Relaxed structures from a DFT study of interstitial F at the (103)[010] symmetric tilt grain boundary in C11b MoSi2

They can include metastable forms and reference structures, such as a clean host or a free molecule. Learned potentials proposed many of the starting structures, and made any amorphous part.

A periodic cell (FMo60Si120), relaxed in r2SCAN with the first 15 atoms held:
181
Lattice="8.0044 6.1925 0 -8.0044 6.1925 0 0 0 24.2458" pbc="T T T"
Si -2.401 2.335 0
Si 0.8 2.334 0
Mo -4.002 4.344 0
Mo -0.8 4.344 0
Mo 2.401 4.343 0
Mo 5.603 4.344 0
Si -5.603 6.363 0
Si -2.401 6.364 0
Si 0.8 6.364 0
Si 4.002 6.364 0
Si 7.204 6.364 0
Si -4.002 8.527 0
Si -0.8 8.527 0
Si 2.401 8.527 0
Mo 0.8 10.536 0
Mo -0.808 1.858 2.014
Mo 2.395 1.857 2.011
Si -2.405 3.912 2.014
Si 0.797 3.914 2.013
Si 3.999 3.914 2.013
Si -7.206 5.992 2.012
Si -4.005 5.992 2.012
Si -0.805 5.993 2.012
Si 2.399 5.994 2.012
Si 5.602 5.994 2.012
Mo -2.407 8.051 2.014
Mo 0.793 8.05 2.016
Mo 3.995 8.05 2.016
Si -0.803 10.105 2.014
Si 2.398 10.104 2.016
Si 0.8 1.429 4.012
Si -4.005 3.515 4.044
Si -0.806 3.516 4.037
Si 2.399 3.514 4.037
Mo -5.606 5.568 4.027
Mo -2.405 5.572 4.025
Mo 0.797 5.575 4.028
Mo 4 5.575 4.028
Mo 7.202 5.572 4.025
Si -4.008 7.622 4.012
Si -0.804 7.622 4.018
Si 2.398 7.623 4.019
Si 5.6 7.622 4.018
Si -2.402 9.708 4.037
Si 0.797 9.708 4.044
Si -0.787 1.036 6.045
Mo -2.401 3.088 6.05
Mo 0.79 3.087 6.027
Si -4.005 5.137 6.032
Si -0.803 5.142 6.025
Si 2.399 5.142 6.024
Si 5.601 5.142 6.025
Si -2.419 7.228 6.045
Mo -3.997 9.279 6.027
Si 0.798 11.33 6.032
Si -5.605 7.218 6.056
Si 0.793 7.227 6.057
Si 4.006 7.227 6.057
Mo -0.805 9.28 6.05
Mo 2.399 9.272 6.055
Si 2.4 2.633 8.012
Si -0.792 2.661 8.042
Si -2.413 8.854 8.042
Si -5.604 4.747 8.079
Si 0.81 4.726 8.062
Si 3.99 4.726 8.063
Si -2.402 4.751 8.07
Mo -7.215 6.778 8.062
Mo -3.994 6.779 8.062
Mo -0.821 6.807 8.053
Mo 2.4 6.794 8.08
Mo 5.621 6.807 8.053
Si 0.802 8.861 8.057
Si 3.997 8.861 8.056
Si -0.802 10.944 8.07
Mo 2.399 4.183 9.926
Si 0.686 6.488 9.987
Si 4.116 6.49 9.986
Si -2.36 2.311 10.093
Si 0.819 2.253 10.069
Mo -3.991 4.331 10.089
Mo -0.758 4.342 10.109
Mo 5.559 4.341 10.108
Si -5.604 6.374 10.088
Si -2.405 6.381 10.095
Si 7.205 6.381 10.095
Si -4.022 8.446 10.069
Si 2.401 8.443 10.129
Si -0.841 8.503 10.093
Mo 0.788 10.523 10.089
F 2.409 5.603 11.401
Mo -0.806 1.844 12.127
Si -2.387 3.903 12.137
Si -7.204 6.015 12.121
Si -4 6.015 12.121
Si -0.757 6.023 12.116
Si 5.561 6.024 12.115
Mo -5.602 8.031 12.114
Mo -2.394 8.036 12.127
Mo 0.753 8.131 12.139
Mo 4.051 8.132 12.14
Si -0.813 10.095 12.137
Si 2.402 10.102 12.124
Si 0.73 3.794 12.151
Si 4.075 3.793 12.152
Si 2.403 6.456 12.794
Si -2.383 2.307 14.166
Si 0.81 2.277 14.159
Mo -0.809 4.337 14.181
Mo -3.997 4.355 14.172
Mo 2.404 4.354 14.176
Si -5.601 6.399 14.151
Si -2.413 6.4 14.156
Si 0.638 6.401 14.248
Si 4.169 6.401 14.248
Si 7.22 6.401 14.156
Si -4.009 8.469 14.16
Si -0.815 8.5 14.165
Si 2.403 8.578 14.216
Mo -2.388 10.53 14.18
Mo 0.8 10.547 14.172
Mo 0.802 0.63 16.181
Si -0.795 2.685 16.203
Si 2.404 2.684 16.2
Si -5.601 4.78 16.178
Si -2.405 4.771 16.184
Si 0.808 4.76 16.189
Si 4 4.76 16.189
Mo -4 6.823 16.181
Mo -0.812 6.824 16.198
Mo 2.403 6.824 16.181
Mo 5.619 6.824 16.198
Si -2.402 8.877 16.202
Si 0.794 8.885 16.213
Si 4.014 8.885 16.213
Si -0.792 10.964 16.184
Si -0.784 1.059 18.201
Mo -2.396 3.109 18.204
Mo 0.806 3.111 18.201
Mo 4.003 3.111 18.201
Si -4.001 5.164 18.22
Si -0.801 5.164 18.225
Si 2.404 5.17 18.222
Si 5.609 5.164 18.225
Si -5.6 7.247 18.189
Si 0.806 7.247 18.192
Si 4.002 7.247 18.192
Si -2.412 7.252 18.201
Mo -0.8 9.301 18.204
Mo 2.404 9.303 18.201
Si 0.805 11.357 18.22
Si 0.806 1.447 20.232
Si -3.999 3.532 20.207
Si -0.796 3.533 20.209
Si 2.405 3.534 20.208
Mo -5.6 5.59 20.219
Mo -2.399 5.589 20.221
Mo 0.804 5.59 20.219
Mo 4.006 5.59 20.219
Mo 7.209 5.589 20.22
Si -4.002 7.64 20.232
Si -0.797 7.639 20.231
Si 2.405 7.641 20.23
Si 5.606 7.639 20.231
Si -2.399 9.725 20.209
Si 0.804 9.725 20.207
Mo -0.793 1.867 22.23
Mo 2.407 1.868 22.229
Si -2.398 3.922 22.234
Si 0.804 3.923 22.234
Si 4.005 3.923 22.234
Si -7.2 6.003 22.236
Si -4 6.003 22.236
Si -0.798 6.003 22.236
Si 2.404 6.003 22.236
Si 5.607 6.003 22.236
Mo -2.396 8.06 22.231
Mo 0.807 8.06 22.229
Mo 4.009 8.06 22.23
Si -0.797 10.115 22.234
Si 2.405 10.115 22.233

A periodic cell (FMo60Si120), relaxed in r2SCAN with the first 15 atoms held:
181
Lattice="8.0044 6.1925 0 -8.0044 6.1925 0 0 0 24.2458" pbc="T T T"
Si -2.401 2.335 0
Si 0.8 2.334 0
Mo -4.002 4.344 0
Mo -0.8 4.344 0
Mo 2.401 4.343 0
Mo 5.603 4.344 0
Si -5.603 6.363 0
Si -2.401 6.364 0
Si 0.8 6.364 0
Si 4.002 6.364 0
Si 7.204 6.364 0
Si -4.002 8.527 0
Si -0.8 8.527 0
Si 2.401 8.527 0
Mo 0.8 10.536 0
Mo -0.798 1.859 2.013
Mo 2.404 1.859 2.014
Si -2.4 3.914 2.013
Si 0.802 3.914 2.014
Si 4.003 3.914 2.014
Si -7.203 5.994 2.011
Si -4 5.994 2.01
Si -0.798 5.994 2.011
Si 2.403 5.994 2.012
Si 5.605 5.994 2.011
Mo -2.4 8.051 2.013
Mo 0.802 8.051 2.013
Mo 4.004 8.051 2.013
Si -0.8 10.106 2.014
Si 2.402 10.106 2.013
Si 0.802 1.432 4.014
Si -4.001 3.516 4.036
Si -0.799 3.517 4.037
Si 2.403 3.518 4.039
Mo -5.602 5.575 4.023
Mo -2.399 5.575 4.024
Mo 0.802 5.574 4.026
Mo 4.004 5.574 4.025
Mo 7.205 5.575 4.024
Si -4.001 7.625 4.014
Si -0.798 7.623 4.015
Si 2.403 7.623 4.015
Si 5.604 7.623 4.014
Si -2.399 9.71 4.037
Si 0.802 9.709 4.036
Si -0.799 1.035 6.049
Mo -2.401 3.087 6.036
Mo 0.802 3.089 6.043
Si -4.003 5.144 6.019
Si -0.796 5.141 6.024
Si 2.403 5.143 6.027
Si 5.602 5.141 6.024
Si -5.601 7.228 6.05
Si -2.398 7.227 6.049
Mo -4 9.281 6.043
Mo -0.797 9.279 6.036
Mo 2.403 9.278 6.037
Si 0.805 11.336 6.019
Si 0.805 7.225 6.053
Si 4.003 7.225 6.053
Si -0.805 2.658 8.033
Si 2.403 2.67 8.04
Si -2.415 4.751 8.046
Si 0.805 8.85 8.035
Si 4.002 8.85 8.035
Si -2.393 8.851 8.034
Si -0.782 10.944 8.046
Si -5.601 4.745 8.057
Si 0.807 4.734 8.073
Si 4 4.734 8.074
Mo -7.201 6.801 8.051
Mo -4.001 6.802 8.051
Mo -0.798 6.793 8.057
Mo 2.404 6.782 8.066
Mo 5.604 6.792 8.057
Mo -0.81 4.315 10.05
Si 0.79 2.233 10.057
Si -2.414 2.266 10.06
Mo -3.996 4.316 10.054
Mo 2.404 4.33 10.126
Si -5.601 6.353 10.062
Si -2.394 6.364 10.072
Si 0.784 6.382 10.066
Si 4.022 6.383 10.066
Si 7.201 6.364 10.072
Si -3.987 8.426 10.059
Si -0.783 8.459 10.061
Si 2.404 8.475 10.07
Mo -2.385 10.508 10.053
Mo 0.802 10.508 10.054
Si 0.609 3.811 11.979
Si 4.195 3.811 11.98
Si 2.403 6.178 12.016
Mo -0.831 1.818 12.087
Si -2.415 3.864 12.09
Si -7.196 5.98 12.087
Si -4.009 5.979 12.087
Si -0.789 6.018 12.108
Si 5.594 6.018 12.109
Mo -5.603 7.948 12.05
Mo -2.369 8.01 12.088
Mo 0.792 8.069 12.101
Mo 4.013 8.069 12.101
Si -0.785 10.055 12.091
Si 2.402 10.072 12.098
Mo 2.401 4.286 13.469
Si 0.766 2.234 14.029
Si -3.97 8.427 14.031
Si -2.411 2.268 14.129
Mo -3.989 4.33 14.14
Mo -0.771 4.332 14.138
Mo 5.569 4.333 14.141
Si 0.899 6.326 14.126
Si 3.903 6.327 14.127
Si -5.604 6.369 14.109
Si -2.386 6.376 14.127
Si 7.187 6.377 14.127
Si -0.793 8.46 14.129
Si 2.4 8.473 14.149
Mo 0.781 10.522 14.14
F 2.393 3.837 15.509
Si -5.605 4.748 16.144
Si -2.4 4.751 16.147
Mo -7.203 6.809 16.148
Mo -4.006 6.809 16.148
Si -0.805 10.944 16.148
Si -0.747 2.7 16.167
Mo -0.834 6.846 16.168
Mo 5.634 6.847 16.168
Mo 2.4 6.861 16.21
Si -2.456 8.891 16.168
Si 0.788 8.877 16.178
Si 4.012 8.877 16.178
Si 0.632 4.895 16.297
Si 4.17 4.895 16.297
Si 2.401 2.434 16.445
Si -0.801 1.058 18.175
Mo -2.395 3.11 18.192
Mo 0.787 3.109 18.229
Mo 4.013 3.109 18.228
Si -3.997 5.145 18.201
Si 2.4 5.157 18.192
Si -2.404 7.25 18.174
Si 0.794 7.258 18.192
Si 4.006 7.258 18.192
Mo -0.809 9.302 18.192
Mo 2.4 9.299 18.192
Si 0.793 11.338 18.201
Si -0.845 5.179 18.256
Si 5.644 5.179 18.256
Si -5.604 7.175 18.283
Si 0.79 1.447 20.244
Si -4.003 3.525 20.198
Si -0.81 3.532 20.217
Si 2.4 3.542 20.22
Mo -5.604 5.579 20.221
Mo -2.411 5.589 20.22
Mo 0.794 5.59 20.221
Mo 4.006 5.59 20.221
Mo 7.211 5.589 20.22
Si -3.995 7.639 20.244
Si -0.805 7.641 20.228
Si 2.4 7.635 20.226
Si 5.605 7.641 20.228
Si -2.395 9.724 20.217
Si 0.799 9.717 20.199
Mo -0.804 1.867 22.23
Mo 2.399 1.865 22.236
Si -2.407 3.922 22.235
Si 0.799 3.924 22.236
Si 4.002 3.924 22.237
Si -7.203 6.001 22.241
Si -4.007 6.001 22.241
Si -0.802 6.002 22.235
Si 2.4 6.004 22.235
Si 5.601 6.002 22.235
Mo -2.402 8.059 22.231
Mo 0.798 8.06 22.226
Mo 4 8.059 22.226
Si -0.797 10.115 22.236
Si 2.4 10.107 22.235

A periodic cell (FMo60Si120), relaxed in r2SCAN with the first 15 atoms held:
181
Lattice="8.0044 6.1925 0 -8.0044 6.1925 0 0 0 24.2458" pbc="T T T"
Si -2.401 2.335 0
Si 0.8 2.334 0
Mo -4.002 4.344 0
Mo -0.8 4.344 0
Mo 2.401 4.343 0
Mo 5.603 4.344 0
Si -5.603 6.363 0
Si -2.401 6.364 0
Si 0.8 6.364 0
Si 4.002 6.364 0
Si 7.204 6.364 0
Si -4.002 8.527 0
Si -0.8 8.527 0
Si 2.401 8.527 0
Mo 0.8 10.536 0
Mo -0.805 1.867 2.012
Mo 2.397 1.867 2.012
Si -2.404 3.922 2.014
Si 0.799 3.922 2.014
Si 4 3.921 2.015
Si -7.205 6.002 2.011
Si -4.004 6.002 2.011
Si -0.802 6.002 2.011
Si 2.399 6.001 2.012
Si 5.602 6.001 2.012
Mo -2.405 8.059 2.012
Mo 0.797 8.059 2.012
Mo 3.998 8.058 2.014
Si -0.803 10.114 2.015
Si 2.4 10.114 2.014
Si 0.799 1.446 4.014
Si -4.004 3.532 4.039
Si -0.804 3.532 4.036
Si 2.401 3.53 4.044
Mo -5.603 5.59 4.023
Mo -2.405 5.59 4.024
Mo 0.798 5.589 4.024
Mo 4 5.588 4.027
Mo 7.203 5.589 4.024
Si -4.004 7.642 4.02
Si -0.803 7.638 4.014
Si 2.401 7.637 4.017
Si 5.6 7.637 4.017
Si -2.405 9.722 4.044
Si 0.801 9.725 4.037
Si -0.794 1.058 6.048
Mo -2.404 3.111 6.039
Mo 0.791 3.11 6.033
Mo 4.001 3.107 6.043
Si -4.004 5.166 6.029
Si -0.806 5.165 6.025
Si 2.401 5.162 6.033
Si 5.6 5.162 6.033
Si 0.792 7.251 6.048
Mo -0.794 9.303 6.033
Mo 2.402 9.303 6.039
Si 0.803 11.358 6.025
Si 4.001 7.245 6.055
Si -5.606 7.252 6.057
Si -2.401 7.252 6.057
Si -0.81 2.685 8.041
Si 2.38 2.7 8.043
Mo 2.392 6.832 8.049
Mo 5.61 6.831 8.049
Si -2.382 8.893 8.043
Si 0.808 8.878 8.041
Si 4.001 8.888 8.039
Mo 0.8 0.626 8.06
Si 4.002 4.743 8.145
Si -5.604 4.777 8.069
Si -2.402 4.777 8.068
Si 0.781 4.767 8.05
Mo -4.003 6.831 8.072
Mo -0.801 6.819 8.06
Si -0.783 10.96 8.05
Mo 2.247 4.34 10.017
Si 4.001 6.587 9.955
Mo -2.246 10.533 10.017
Si -2.371 2.315 10.082
Si 0.784 2.29 10.082
Mo -4.002 4.346 10.075
Mo -0.828 4.35 10.082
Si -5.605 6.399 10.085
Si -2.401 6.399 10.085
Si 0.775 6.412 10.084
Si 7.228 6.411 10.084
Si -4.003 8.464 10.065
Si -0.784 8.483 10.082
Si 2.371 8.508 10.082
Mo 0.828 10.543 10.083
F 4.002 4.633 11.343
Mo -0.778 1.879 12.131
Si -2.403 3.87 12.112
Si 0.836 3.89 12.109
Si -7.213 6.002 12.117
Si -4.002 6.004 12.11
Si -0.791 6.002 12.116
Mo -5.608 8.023 12.132
Mo -2.396 8.023 12.131
Mo 4.002 8.028 12.102
Mo 0.778 8.072 12.131
Si -0.836 10.083 12.11
Si 2.403 10.063 12.112
Si 2.287 6.107 12.186
Si 5.719 6.106 12.186
Si 4.003 3.598 12.602
Si -2.398 2.276 14.147
Mo -4.002 4.314 14.144
Mo -0.782 4.33 14.149
Si -5.621 6.353 14.146
Si -2.382 6.353 14.146
Si 4.003 6.358 14.135
Si 2.398 8.468 14.147
Mo 0.783 10.522 14.15
Si 0.8 2.272 14.158
Mo 2.388 4.322 14.234
Si 0.781 6.394 14.184
Si 7.224 6.394 14.184
Si -0.8 8.464 14.158
Mo -2.387 10.515 14.234
Si -4.002 8.329 14.317
Si -0.801 2.662 16.194
Si 2.384 2.667 16.23
Si -5.605 4.738 16.167
Si -2.398 4.738 16.167
Si 0.784 4.752 16.194
Si 4.003 4.75 16.2
Mo -7.198 6.797 16.183
Mo -4.001 6.772 16.198
Mo -0.805 6.797 16.183
Mo 2.4 6.802 16.176
Mo 5.606 6.802 16.176
Si -2.382 8.86 16.23
Si 0.803 8.854 16.194
Si 4.003 8.85 16.186
Si -0.782 10.944 16.194
Si -0.8 1.035 18.187
Mo -2.4 3.088 18.196
Mo 0.796 3.09 18.207
Si -4.001 5.134 18.223
Si -0.804 5.145 18.221
Si 2.401 5.148 18.222
Si 5.606 5.148 18.222
Si -5.601 7.224 18.197
Si -2.4 7.224 18.197
Si 0.802 7.228 18.187
Si 4.004 7.229 18.184
Mo -4.001 9.28 18.212
Mo -0.794 9.283 18.207
Mo 2.403 9.28 18.196
Si 0.807 11.338 18.221
Si 0.801 1.432 20.231
Si -4.001 3.515 20.205
Si -0.802 3.517 20.207
Si 2.401 3.519 20.21
Mo -5.601 5.574 20.221
Mo -2.4 5.574 20.221
Mo 0.801 5.575 20.218
Mo 4.004 5.576 20.218
Mo 7.207 5.576 20.218
Si -4.001 7.624 20.234
Si -0.798 7.625 20.231
Si 2.403 7.625 20.227
Si 5.605 7.625 20.227
Si -2.398 9.711 20.21
Si 0.805 9.71 20.208
Mo -0.798 1.859 22.23
Mo 2.404 1.859 22.232
Si -2.4 3.915 22.234
Si 0.801 3.915 22.233
Si 4.004 3.916 22.234
Si -7.202 5.994 22.235
Si -4.001 5.995 22.236
Si -0.799 5.994 22.235
Si 2.402 5.995 22.235
Si 5.605 5.995 22.235
Mo -2.398 8.052 22.232
Mo 0.804 8.051 22.23
Mo 4.005 8.051 22.23
Si -0.798 10.108 22.233
Si 2.404 10.107 22.233

A periodic cell (FMo60Si120), relaxed in r2SCAN with the first 15 atoms held:
181
Lattice="8.0044 6.1925 0 -8.0044 6.1925 0 0 0 24.2458" pbc="T T T"
Si -2.401 2.335 0
Si 0.8 2.334 0
Mo -4.002 4.344 0
Mo -0.8 4.344 0
Mo 2.401 4.343 0
Mo 5.603 4.344 0
Si -5.603 6.363 0
Si -2.401 6.364 0
Si 0.8 6.364 0
Si 4.002 6.364 0
Si 7.204 6.364 0
Si -4.002 8.527 0
Si -0.8 8.527 0
Si 2.401 8.527 0
Mo 0.8 10.536 0
Mo -0.781 1.853 2.008
Si -2.392 3.91 2.007
Si 0.812 3.91 2.014
Si 4.013 3.912 2.014
Si -7.195 5.989 2.006
Si -3.99 5.988 2.006
Si -0.786 5.989 2.006
Si 2.414 5.99 2.014
Si 5.614 5.99 2.014
Mo 0.821 8.046 2.008
Mo 4.022 8.041 2.013
Mo -5.583 8.052 2.013
Mo -2.382 8.052 2.013
Si -0.791 10.102 2.014
Si 2.413 10.102 2.007
Si 0.811 1.427 4.01
Si -3.989 3.507 4.033
Si -0.801 3.515 4.026
Si 2.411 3.514 4.04
Mo -5.603 5.569 3.996
Mo -2.376 5.569 3.996
Mo 0.814 5.572 4.029
Mo 4.015 5.566 4.037
Si -3.99 7.621 4.005
Si -0.786 7.619 4.01
Si 2.413 7.616 4.019
Si 5.616 7.616 4.019
Si -2.384 9.706 4.04
Si 0.828 9.708 4.026
Mo -0.787 11.764 4.03
Mo -2.377 3.068 6.04
Mo 0.799 3.096 6.029
Si -3.988 5.103 5.978
Si -0.791 5.139 6.02
Si 5.615 5.15 6.037
Si 2.418 5.15 6.037
Si -5.576 7.198 6.033
Si -2.398 7.198 6.033
Mo -0.771 9.288 6.028
Mo 2.405 9.261 6.04
Si 0.82 11.332 6.02
Si -0.781 1.035 6.059
Si 0.81 7.227 6.059
Si 4.017 7.229 6.066
Mo -3.989 9.283 6.06
Mo -3.986 6.661 7.855
Si 2.305 2.75 7.963
Si -2.277 8.941 7.963
Si -0.785 2.669 8.06
Si -5.578 4.747 8.054
Si -2.398 4.747 8.051
Si 4.017 4.733 8.11
Si 0.786 4.781 8.077
Mo -7.164 6.813 8.086
Mo -0.809 6.812 8.084
Mo 2.408 6.814 8.08
Mo 5.626 6.815 8.08
Si 0.814 8.861 8.06
Si 4.017 8.859 8.055
Si -0.758 10.972 8.076
F -3.996 7.835 9.464
Si -2.378 2.298 10.109
Si 0.878 2.291 10.111
Mo -0.76 4.32 10.087
Mo -3.977 4.377 10.1
Mo 2.386 4.418 10.107
Mo 5.673 4.412 10.092
Si 0.791 6.436 10.105
Si 4.018 6.439 10.099
Si 7.238 6.437 10.105
Si -0.853 8.481 10.11
Si 2.404 8.488 10.11
Mo 0.808 10.51 10.09
Si -5.728 6.286 10.211
Si -2.254 6.285 10.205
Si -3.984 8.934 10.602
Mo -0.795 1.882 12.143
Si -2.406 3.896 12.14
Si -4 6.079 12.119
Si 2.382 6.067 12.148
Si 5.619 6.059 12.142
Mo 0.794 8.075 12.143
Mo 4.003 8.084 12.135
Si 2.405 10.089 12.139
Mo 2.376 1.905 12.209
Si 0.777 3.908 12.155
Si -7.233 6.046 12.183
Si -0.772 6.046 12.183
Mo -2.375 8.095 12.211
Si -0.78 10.1 12.15
Si 3.976 4.104 12.395
Si -2.412 2.314 14.167
Si 0.78 2.318 14.191
Mo -4.025 4.37 14.175
Mo -0.825 4.368 14.172
Mo 2.368 4.377 14.238
Mo 5.591 4.378 14.234
Si -5.609 6.419 14.187
Si -2.42 6.419 14.188
Si 0.793 6.43 14.191
Si 3.99 6.438 14.191
Si 7.185 6.428 14.189
Si -4.013 8.511 14.219
Si -0.804 8.513 14.192
Si 2.387 8.507 14.167
Mo 0.782 10.56 14.174
Mo 0.787 0.644 16.198
Si -0.818 2.699 16.212
Si 2.383 2.701 16.227
Si -5.613 4.785 16.184
Si -2.418 4.785 16.185
Si 0.768 4.791 16.208
Si 3.989 4.787 16.213
Mo -4.016 6.838 16.201
Mo -0.815 6.836 16.198
Mo 2.386 6.84 16.197
Mo 5.591 6.84 16.196
Si -2.411 8.895 16.227
Si 0.791 8.893 16.212
Si 3.989 8.894 16.202
Si -0.798 10.982 16.205
Si -0.815 1.066 18.2
Mo -2.416 3.121 18.21
Mo 0.782 3.12 18.217
Mo 3.989 3.121 18.221
Si -4.016 5.174 18.227
Si -0.819 5.176 18.23
Si 2.386 5.176 18.232
Si 5.591 5.176 18.231
Si -5.617 7.258 18.203
Si -2.414 7.259 18.203
Si 0.787 7.259 18.201
Si 3.989 7.261 18.198
Mo -0.808 9.313 18.217
Mo 2.389 9.313 18.21
Si 0.791 11.368 18.23
Si 0.787 1.454 20.236
Si -4.015 3.539 20.212
Si -0.816 3.539 20.214
Si 2.387 3.539 20.215
Mo -5.615 5.597 20.227
Mo -2.415 5.597 20.227
Mo 0.787 5.597 20.227
Mo 3.99 5.597 20.227
Mo 7.193 5.597 20.227
Si -4.015 7.646 20.238
Si -0.812 7.646 20.236
Si 2.389 7.646 20.234
Si 5.59 7.646 20.234
Si -2.413 9.732 20.215
Si 0.79 9.732 20.214
Mo -0.822 1.872 22.233
Mo 2.38 1.87 22.237
Si -2.412 3.926 22.236
Si 0.789 3.926 22.236
Si 3.992 3.926 22.237
Si -7.215 6.007 22.239
Si -4.013 6.006 22.239
Si -0.812 6.007 22.239
Si 2.39 6.007 22.239
Si 5.592 6.007 22.239
Mo -2.42 8.063 22.237
Mo 0.781 8.064 22.233
Mo 3.982 8.063 22.235
Si -0.81 10.119 22.236
Si 2.392 10.119 22.236

A periodic cell (FMo60Si120), relaxed in r2SCAN with the first 15 atoms held:
181
Lattice="8.0044 6.1925 0 -8.0044 6.1925 0 0 0 24.2458" pbc="T T T"
Si -2.401 2.335 0
Si 0.8 2.334 0
Mo -4.002 4.344 0
Mo -0.8 4.344 0
Mo 2.401 4.343 0
Mo 5.603 4.344 0
Si -5.603 6.363 0
Si -2.401 6.364 0
Si 0.8 6.364 0
Si 4.002 6.364 0
Si 7.204 6.364 0
Si -4.002 8.527 0
Si -0.8 8.527 0
Si 2.401 8.527 0
Mo 0.8 10.536 0
Mo -0.814 1.867 2.015
Mo 2.389 1.865 2.01
Si -2.412 3.922 2.01
Si 0.794 3.924 2.009
Si 3.997 3.924 2.009
Si -7.207 6.001 2.005
Si -4.011 6.001 2.005
Si -0.806 6.002 2.011
Si 2.396 6.004 2.01
Si 5.597 6.002 2.011
Mo -2.412 8.059 2.015
Mo 0.788 8.059 2.02
Mo 3.99 8.059 2.02
Si -0.802 10.115 2.01
Si 2.395 10.107 2.011
Si 0.786 1.446 4.002
Si -4.007 3.525 4.047
Si -0.814 3.532 4.029
Si 2.396 3.542 4.026
Mo -5.609 5.579 4.025
Mo -2.416 5.589 4.026
Mo 0.79 5.59 4.025
Mo 4.002 5.59 4.025
Mo 7.207 5.589 4.026
Si -3.999 7.639 4.002
Si -0.81 7.64 4.018
Si 2.396 7.635 4.02
Si 5.601 7.64 4.018
Si -2.399 9.724 4.029
Si 0.794 9.717 4.047
Mo 0.784 3.109 6.017
Mo 4.01 3.109 6.017
Si -4.001 5.145 6.045
Si -0.848 5.179 5.989
Si 5.641 5.179 5.989
Si -5.608 7.175 5.962
Si 0.79 11.338 6.045
Si -0.804 1.058 6.071
Mo -2.398 3.11 6.054
Si 2.397 5.156 6.053
Si -2.407 7.251 6.071
Si 0.791 7.258 6.054
Si 4.003 7.259 6.054
Mo -0.812 9.302 6.054
Mo 2.397 9.299 6.054
Si 2.398 2.433 7.801
Si 0.629 4.896 7.948
Si 4.167 4.894 7.949
Mo 2.398 6.86 8.036
Si -0.75 2.699 8.078
Si -5.606 4.749 8.101
Si -2.401 4.752 8.098
Mo -7.204 6.809 8.098
Mo -4.008 6.809 8.098
Mo -0.836 6.846 8.078
Mo 5.632 6.846 8.078
Si -2.458 8.892 8.078
Si 0.786 8.877 8.067
Si 4.01 8.877 8.067
Si -0.806 10.944 8.098
F 2.401 3.836 8.737
Si -2.411 2.268 10.117
Mo -3.988 4.329 10.105
Mo -0.771 4.332 10.107
Mo 5.57 4.332 10.105
Si 0.899 6.326 10.119
Si 3.902 6.328 10.119
Si -5.605 6.369 10.137
Si -2.387 6.376 10.119
Si 7.186 6.377 10.119
Si -0.793 8.46 10.117
Si 2.4 8.474 10.097
Mo 0.782 10.522 10.106
Si 0.767 2.234 10.216
Si -3.969 8.426 10.216
Mo 2.402 4.287 10.777
Si -0.788 6.018 12.138
Si 5.594 6.018 12.137
Mo 0.792 8.069 12.145
Mo 4.013 8.069 12.145
Si 2.402 10.072 12.148
Mo -0.831 1.818 12.159
Si -2.414 3.863 12.155
Si -7.195 5.979 12.159
Si -4.008 5.979 12.158
Si 2.403 6.179 12.23
Mo -5.602 7.948 12.195
Mo -2.369 8.01 12.158
Si -0.785 10.055 12.156
Si 0.61 3.81 12.266
Si 4.196 3.811 12.266
Mo 2.405 4.33 14.12
Si 0.79 2.233 14.188
Si -2.413 2.266 14.186
Mo -3.995 4.316 14.191
Mo -0.809 4.315 14.195
Si -5.599 6.353 14.184
Si -2.393 6.364 14.174
Si 0.786 6.383 14.181
Si 4.024 6.383 14.18
Si 7.203 6.364 14.174
Si -3.987 8.425 14.188
Si -0.782 8.459 14.186
Si 2.404 8.475 14.177
Mo -2.384 10.508 14.194
Mo 0.802 10.508 14.193
Si -0.803 2.658 16.212
Si 2.406 2.67 16.206
Si -5.599 4.745 16.189
Si 0.809 4.734 16.173
Si 4.002 4.734 16.172
Si -2.413 4.751 16.2
Mo -7.199 6.802 16.195
Mo -3.999 6.802 16.195
Mo -0.795 6.792 16.189
Mo 2.406 6.782 16.18
Mo 5.606 6.792 16.189
Si 0.807 8.85 16.211
Si -2.391 8.851 16.212
Si 4.004 8.85 16.211
Si -0.781 10.944 16.2
Si -0.796 1.035 18.197
Mo -2.398 3.087 18.21
Mo 0.806 3.089 18.203
Si -3.999 5.144 18.227
Si -0.793 5.141 18.222
Si 2.407 5.143 18.219
Si 5.606 5.141 18.222
Si -5.598 7.228 18.197
Si -2.395 7.227 18.197
Si 0.808 7.225 18.193
Si 4.005 7.225 18.193
Mo -3.997 9.282 18.203
Mo -0.794 9.28 18.21
Mo 2.407 9.278 18.209
Si 0.808 11.336 18.227
Si 0.807 1.433 20.232
Si -3.996 3.516 20.21
Si -0.795 3.517 20.209
Si 2.407 3.518 20.207
Mo -5.597 5.575 20.223
Mo -2.395 5.575 20.222
Mo 0.807 5.574 20.221
Mo 4.008 5.574 20.22
Si -3.997 7.625 20.232
Si -0.794 7.624 20.232
Si 2.407 7.624 20.231
Si 5.608 7.623 20.232
Si -2.395 9.71 20.209
Si 0.807 9.709 20.21
Mo -0.795 11.767 20.222
Mo -0.788 1.859 22.233
Si -2.395 3.914 22.233
Si 0.807 3.914 22.232
Si 4.008 3.914 22.232
Si -7.199 5.994 22.235
Si -3.996 5.994 22.235
Si -0.794 5.994 22.235
Si 2.407 5.994 22.234
Si 5.609 5.994 22.235
Mo -5.591 8.051 22.232
Mo -2.39 8.051 22.233
Mo 0.812 8.051 22.233
Mo 4.015 8.051 22.234
Si -0.794 10.106 22.232
Si 2.407 10.106 22.233
